Relaxed surfaces of Be2B2O5 (Imm2)

Miller indices refer to the conventional cell with roughly a = 2.6 Å, b = 12.8 Å, c = 3.9 Å. A slab's termination, or an adsorbate's site, needn't be the most stable one. Unless it was free, the lattice is the bulk crystal's, which may come from another functional.

A (010) slab (4 B, 4 Be and 10 O atoms), relaxed in r2SCAN:
18
Lattice="2.5459 0 0 0 3.8945 0 0 0 24.8253" pbc="T T F"
O 0 2.803 6.873
Be 1.273 2.037 7.041
O 1.273 0.708 7.719
B 0 3.824 7.958
O 0 3.234 9.227
B 0 0.05 10.408
O 1.273 0.855 10.605
Be 1.273 1.987 11.709
O 0 2.985 11.666
Be 0 0.04 13.117
O 1.273 1.038 13.159
O 0 2.803 14.22
B 1.273 1.997 14.417
O 1.273 1.286 15.598
B 1.273 1.877 16.867
O 0 2.656 17.106
Be 0 0.089 17.784
O 1.273 0.855 17.952

A (121) slab (12 B, 12 Be and 30 O atoms), relaxed in r2SCAN with the first 21 atoms held:
54
Lattice="4.6528 0 0 -0.9334 6.75 0 0 0 25.1355" pbc="T T F"
Be 3.254 3.033 10.338
B 0.937 4.265 10.754
O 0.364 5.522 10.777
O 3.239 0.186 10.983
O 1.064 1.145 11.406
B 0.937 6.543 11.512
Be 4.187 1.028 11.916
O 3.39 2.573 11.881
O 0.912 3.594 12.117
Be 1.861 2.361 12.36
B -0.456 3.592 12.776
O 3.624 4.849 12.799
O 0.912 6.263 13.005
O 4.324 0.472 13.428
B -0.456 5.87 13.534
Be 2.794 0.355 13.938
O 1.997 1.9 13.903
O 4.172 2.922 14.139
Be 0.468 1.688 14.382
B 2.804 2.919 14.798
O 2.231 4.177 14.821
O 1.606 2.09 6.255
B 0.388 1.778 6.662
O 0.102 0.395 6.779
Be 2.527 2.951 7.049
O 4.12 2.765 7.135
O 1.711 4.079 7.833
B -0.804 6.579 7.985
Be 0.153 3.894 8.092
O 3.782 5.192 8.253
B 2.337 4.982 8.74
O 1.74 6.283 8.723
O 0.015 0.708 9.107
O 2.534 1.844 9.443
B 3.213 0.566 9.512
Be 0.984 1.781 9.789
O 0.164 3.264 9.843
O 2.312 4.314 10.173
O -0.55 5.604 15.062
B 2.719 5.339 15.166
O 1.886 6.426 15.435
O 0.65 1.253 15.989
Be 0.38 6.486 15.98
O 2.843 2.34 16.187
Be 3.962 1.405 16.799
B 1.556 2.287 16.975
O 0.79 3.51 17.022
B 1.347 4.567 17.623
O 0.501 5.798 17.681
O 3.799 0.399 17.96
Be 3.547 5.805 18.024
O 2.604 4.642 18.068
Be 2.309 0.372 18.225
O 1.634 1.667 18.188

A (110) slab (10 B, 10 Be and 25 O atoms), relaxed in r2SCAN:
45
Lattice="3.8945 0 0 -1.9473 6.5301 0 0 0 25.3571" pbc="T T F"
O 0.931 1.65 6.793
Be 1.809 2.783 7.046
O 1.095 4.206 7.205
O 3.34 0.002 7.485
B 1.773 5.298 7.738
B 0.161 1.184 7.801
O 2.958 2.491 8.108
Be -0.028 3.826 8.377
O -1.132 4.951 8.724
O 0.807 1.126 9.213
Be 1.955 2.207 9.376
O 0.974 3.65 9.705
B 1.929 4.848 10.017
O 1.239 6.044 10.164
B -0.003 0.696 10.389
O 2.923 1.92 10.639
Be -0.025 3.33 10.936
O -1.161 4.409 11.187
O 0.784 0.636 11.69
Be 1.921 1.711 11.902
O 0.965 3.133 12.21
B 1.926 4.354 12.471
O 1.238 5.537 12.679
B -0.021 0.191 12.886
O 2.912 1.412 13.147
Be -0.027 2.833 13.455
O -1.163 3.909 13.667
O 0.786 0.136 14.17
Be 1.923 1.215 14.421
O 0.976 2.625 14.718
B 1.945 3.849 14.968
O 1.239 5.031 15.193
B 1.929 6.227 15.34
O 2.921 0.895 15.652
Be 0.008 2.338 15.981
O 2.754 3.419 16.144
O -1.132 6.124 16.633
Be 1.92 0.719 16.98
O 1.011 2.054 17.249
B 2.109 3.361 17.556
B 1.773 5.777 17.619
O 1.392 4.543 17.872
O 3.042 0.339 18.152
Be -0.139 1.761 18.311
O 2.878 2.894 18.564
